Relaxed structures from a DFT study of Ge on Zr's site next to N on O's site in ZrO2 (P21/c); at a 3-fold site of O

They can include metastable forms, forms that only their symmetry keeps from distorting, and reference structures, such as a clean host or a free molecule. Many lattices were held, and may come from another functional. Learned potentials proposed many of the starting structures, and made any amorphous part.

A supercell with the defect (1 Ge, 1 N, 47 O and 23 Zr atoms, charge +3), relaxed in r2SCAN:
72
Lattice="-6.0151 5.2249 5.2704 -6.0151 -5.2249 5.2704 3.43 0 10.5114" pbc="T T T"
N -2.861 -0.532 3.398
Ge -1.086 -0.072 3.825
Zr -4.764 2.523 4.242
O -3.133 -1.572 4.297
O -1.004 1.232 5.094
O -0.643 -1.219 5.284
O -5.813 -1.288 5.374
O -5.755 3.921 5.404
O -3.848 1.595 5.899
O -3.873 -3.452 5.983
Zr -2.153 -2.388 6.347
Zr -2.196 2.807 6.332
Zr -5.094 0.176 6.757
Zr 0.082 0.238 6.822
O -3.387 -0.937 7.073
O -1.52 1.353 7.741
O -6.688 -3.956 7.837
O -6.653 1.332 7.794
O -6.208 -1.359 8
O -1.032 -1.341 7.971
O -6.195 3.943 8.027
O -4.288 0.924 8.609
O -4.333 -4.314 8.655
O -9.527 0.877 8.72
O 0.792 0.915 8.707
Zr -2.601 -0.211 8.944
Zr -7.796 -0.211 8.991
Zr 2.476 -0.214 9.007
Zr -5.468 -2.746 9.422
Zr -5.482 2.341 9.419
O -8.943 -1.84 9.63
O -3.809 -1.669 9.736
O -3.823 3.538 9.757
O -7.101 1.296 10.395
O -1.975 1.263 10.409
O -6.665 -1.275 10.64
O -1.488 -1.273 10.611
O -4.77 -3.48 11.331
O -4.742 1.692 11.295
O 0.37 1.646 11.437
Zr -3.071 -2.39 11.633
Zr -3.049 2.838 11.635
Zr -0.894 0.158 11.976
Zr -11.036 0.263 12.021
Zr -5.978 0.219 12.056
O -9.402 -0.93 12.316
O -4.265 -0.88 12.378
O -4.298 4.278 12.409
O 0.708 -1.079 12.581
O -2.436 -3.891 13.037
O -7.55 1.363 13.022
O -2.164 1.333 13.139
O -1.965 -1.354 13.252
O -7.072 -1.333 13.292
O -1.963 3.912 13.28
O -5.172 0.952 13.936
Zr -8.628 -0.215 14.27
Zr -3.524 -0.237 14.278
Zr -1.369 -2.871 14.628
Zr -6.432 -2.811 14.698
Zr -6.403 2.395 14.69
O -4.715 -1.737 15.028
O -4.74 3.595 15.141
O -2.84 -3.981 15.702
O -7.968 1.27 15.666
O -2.864 1.287 15.696
O -7.501 -1.287 15.929
O -5.636 1.707 16.592
Zr -3.96 -2.399 16.914
Zr -3.915 2.747 16.913
Zr -6.846 0.215 17.321
O -5.114 -0.872 17.607

A supercell with the defect (1 Ge, 1 N, 47 O and 23 Zr atoms, charge +3), relaxed in HSE06:
72
Lattice="-6.0151 5.2249 5.2704 -6.0151 -5.2249 5.2704 3.43 0 10.5114" pbc="T T T"
N -2.849 -0.553 3.385
Ge -1.086 -0.075 3.821
O -3.14 -1.564 4.293
Zr -4.772 2.536 4.252
O -0.989 1.226 5.081
O -0.657 -1.222 5.288
O -5.822 -1.284 5.379
O -5.767 3.923 5.41
O -3.848 1.596 5.892
O -3.862 -3.46 5.966
Zr -2.156 -2.388 6.348
Zr -2.205 2.815 6.336
Zr -5.086 0.18 6.76
Zr 0.083 0.239 6.823
O -3.394 -0.948 7.087
O -1.51 1.354 7.735
O -6.677 -3.958 7.833
O -6.642 1.332 7.79
O -6.218 -1.357 8.007
O -1.045 -1.336 7.978
O -6.193 3.947 8.035
O -4.319 -4.291 8.637
O -4.278 0.94 8.594
O -9.517 0.89 8.699
O 0.802 0.931 8.688
Zr -2.606 -0.209 8.945
Zr -7.798 -0.214 8.989
Zr 2.469 -0.211 9.005
Zr -5.465 -2.744 9.426
Zr -5.478 2.34 9.423
O -8.963 -1.81 9.663
O -3.822 -1.648 9.756
O -3.834 3.554 9.778
O -7.088 1.295 10.393
O -1.959 1.263 10.406
O -6.676 -1.279 10.649
O -1.497 -1.274 10.62
O -4.759 -3.495 11.314
O -4.727 1.673 11.277
O 0.387 1.627 11.419
Zr -3.076 -2.386 11.633
Zr -3.055 2.842 11.634
Zr -0.884 0.157 11.977
Zr -11.03 0.269 12.024
Zr -5.973 0.222 12.059
O -9.41 -0.935 12.338
O -4.278 -0.898 12.4
O -4.311 4.267 12.426
O 0.7 -1.101 12.596
O -2.421 -3.889 13.032
O -7.534 1.366 13.016
O -2.135 1.337 13.14
O -1.978 -1.351 13.255
O -7.084 -1.329 13.304
O -1.978 3.916 13.287
O -5.158 0.969 13.916
Zr -8.634 -0.214 14.274
Zr -3.527 -0.239 14.277
Zr -1.361 -2.87 14.623
Zr -6.427 -2.811 14.701
Zr -6.397 2.395 14.69
O -4.725 -1.72 15.046
O -4.745 3.604 15.151
O -2.824 -3.978 15.694
O -7.954 1.271 15.66
O -2.856 1.292 15.693
O -7.513 -1.289 15.938
O -5.621 1.687 16.57
Zr -3.959 -2.396 16.91
Zr -3.917 2.739 16.906
Zr -6.841 0.216 17.323
O -5.126 -0.895 17.63

A supercell with the defect (1 Ge, 1 N, 47 O and 23 Zr atoms, charge +3), relaxed in PBEsol:
72
Lattice="-6.0151 5.2249 5.2704 -6.0151 -5.2249 5.2704 3.43 0 10.5114" pbc="T T T"
N -2.868 -0.547 3.382
Ge -1.088 -0.071 3.823
O -3.146 -1.569 4.291
Zr -4.77 2.526 4.251
O -1.001 1.237 5.1
O -0.644 -1.222 5.293
O -5.817 -1.287 5.374
O -5.758 3.925 5.405
O -3.851 1.607 5.909
O -3.869 -3.45 5.978
Zr -2.195 2.819 6.337
Zr -2.148 -2.383 6.351
Zr -5.095 0.183 6.759
Zr 0.082 0.246 6.823
O -3.388 -0.936 7.072
O -1.518 1.355 7.744
O -6.678 -3.945 7.832
O -6.651 1.331 7.794
O -6.211 -1.356 8.001
O -1.033 -1.342 7.973
O -6.193 3.936 8.021
O -4.287 0.92 8.61
O -4.33 -4.315 8.656
O -9.524 0.881 8.714
O 0.796 0.916 8.704
Zr -2.597 -0.218 8.942
Zr -7.794 -0.217 8.99
Zr 2.476 -0.22 9.006
Zr -5.468 -2.75 9.422
Zr -5.481 2.334 9.422
O -8.952 -1.827 9.645
O -3.809 -1.67 9.736
O -3.825 3.537 9.761
O -7.098 1.295 10.397
O -1.976 1.262 10.409
O -6.667 -1.273 10.641
O -1.489 -1.272 10.609
O -4.768 -3.476 11.33
O -4.739 1.693 11.296
O 0.375 1.641 11.425
Zr -3.069 -2.382 11.631
Zr -3.046 2.845 11.637
Zr -0.898 0.166 11.974
Zr -11.033 0.272 12.024
Zr -5.979 0.227 12.056
O -9.402 -0.924 12.325
O -4.268 -0.881 12.38
O -4.3 4.281 12.41
O 0.701 -1.088 12.573
O -2.435 -3.89 13.035
O -7.546 1.365 13.024
O -2.162 1.34 13.141
O -1.967 -1.354 13.251
O -7.074 -1.334 13.293
O -1.965 3.915 13.282
O -5.17 0.949 13.933
Zr -8.624 -0.223 14.274
Zr -3.523 -0.243 14.276
Zr -1.373 -2.878 14.626
Zr -6.435 -2.82 14.701
Zr -6.402 2.388 14.691
O -4.72 -1.734 15.03
O -4.736 3.586 15.136
O -2.838 -3.983 15.701
O -7.963 1.269 15.668
O -2.859 1.285 15.697
O -7.503 -1.286 15.93
O -5.628 1.702 16.586
Zr -3.958 -2.39 16.909
Zr -3.907 2.749 16.909
Zr -6.848 0.223 17.322
O -5.122 -0.88 17.615

A supercell with the defect (1 Ge, 1 N, 47 O and 23 Zr atoms, charge +3), relaxed in RPBE:
72
Lattice="-6.0151 5.2249 5.2704 -6.0151 -5.2249 5.2704 3.43 0 10.5114" pbc="T T T"
N -2.878 -0.52 3.394
Ge -1.088 -0.07 3.823
Zr -4.755 2.514 4.238
O -3.135 -1.575 4.287
O -1.015 1.235 5.107
O -0.628 -1.225 5.291
O -5.805 -1.289 5.372
O -5.74 3.923 5.397
O -3.85 1.601 5.911
O -3.883 -3.436 6.002
Zr -2.191 2.806 6.329
Zr -2.149 -2.385 6.351
Zr -5.098 0.176 6.759
Zr 0.082 0.24 6.825
O -3.378 -0.924 7.058
O -1.531 1.355 7.747
O -6.694 -3.942 7.831
O -6.665 1.331 7.798
O -6.199 -1.358 7.997
O -1.02 -1.347 7.969
O -6.187 3.932 8.015
O -4.298 0.907 8.628
O -4.35 -4.338 8.678
O -9.543 0.855 8.748
O 0.778 0.89 8.733
Zr -2.596 -0.214 8.944
Zr -7.798 -0.216 8.99
Zr 2.482 -0.221 9.007
Zr -5.472 -2.747 9.422
Zr -5.486 2.337 9.42
O -8.919 -1.882 9.59
O -3.796 -1.692 9.713
O -3.813 3.519 9.737
O -7.117 1.294 10.396
O -1.992 1.263 10.412
O -6.659 -1.269 10.635
O -1.479 -1.268 10.605
O -4.758 1.712 11.317
O -4.786 -3.455 11.358
O 0.355 1.668 11.459
Zr -3.07 -2.385 11.633
Zr -3.047 2.837 11.636
Zr -0.902 0.168 11.976
Zr -11.036 0.267 12.019
Zr -5.984 0.222 12.055
O -9.39 -0.916 12.29
O -4.251 -0.853 12.352
O -4.286 4.295 12.389
O 0.716 -1.053 12.558
O -2.451 -3.89 13.04
O -7.564 1.363 13.028
O -2.179 1.334 13.145
O -1.959 -1.357 13.249
O -7.061 -1.337 13.287
O -1.949 3.907 13.274
O -5.186 0.933 13.957
Zr -8.627 -0.22 14.27
Zr -3.523 -0.238 14.277
Zr -1.378 -2.873 14.63
Zr -6.436 -2.814 14.697
Zr -6.408 2.39 14.692
O -4.704 -1.757 15.003
O -4.727 3.572 15.119
O -2.854 -3.985 15.706
O -7.981 1.267 15.671
O -2.87 1.281 15.699
O -7.492 -1.283 15.924
O -5.652 1.728 16.617
Zr -3.962 -2.395 16.914
Zr -3.912 2.749 16.91
Zr -6.852 0.218 17.321
O -5.102 -0.847 17.581
